Relaxed point defects in Sr3MgZrO6 (R-3c)

Each is one defect in a periodic cell, named by the atoms that it adds and removes. Nearby atoms may have rearranged, and its site needn't be the most stable one. Unless it was free, the lattice is the bulk crystal's, which may come from another functional.

One interstitial H atom (HMg4O24Sr12Zr4, net moment 1 μB), relaxed in r2SCAN with the lattice free:
45
Lattice="0.0151 -5.7367 -7.5112 -4.9593 2.8684 -7.5012 0.0695 0.0141 -22.5443" pbc="T T T"
Mg -4.794 -2.655 -34.772
O -3.31 -3.073 -33.265
Zr -4.884 -2.832 -31.902
O -3.88 -1.539 -30.641
Sr -3.143 0.213 -29.1
O -0.873 -4.367 -28.786
O -4.305 -1.337 -27.588
Sr -1.713 -2.653 -27.234
O -0.536 -4.203 -25.726
Sr -3.479 0.02 -25.357
O -3.297 -2.668 -24.988
O -1.543 -0.158 -23.879
Sr -1.387 -2.842 -23.477
O -4.252 1.391 -23.114
O -3.296 -3.022 -21.93
Mg 0.052 -5.722 -21.59
Sr -3.134 -0.168 -21.552
O -0.544 -1.557 -21.359
O -3.95 1.603 -20.093
Sr -1.715 -3.059 -19.77
H -1.655 -0.616 -19.363
O -4.053 -1.553 -19.292
O -0.998 -1.391 -18.081
Mg -4.923 -2.851 -17.835
Sr -3.215 0.228 -17.802
O -0.942 -4.437 -17.454
O -4.292 -1.322 -16.286
Mg 0.025 -5.688 -15.956
Sr -1.743 -2.664 -15.949
O -1.565 0.262 -15.593
O -0.601 -4.187 -14.426
Sr -3.512 0.032 -14.102
O -3.33 -2.627 -13.706
O -1.617 -0.172 -12.562
Sr -1.412 -2.867 -12.201
O -4.321 1.357 -11.861
Zr 0.013 0.013 -11.271
Sr -3.171 -0.154 -10.316
O -0.637 -1.523 -10.016
O -3.931 1.618 -8.839
Sr -1.743 -3.053 -8.451
Zr 0.011 -5.732 -7.53
O -0.965 -1.271 -6.982
Zr -0.009 0.012 -5.634
O -1.678 0.158 -4.385
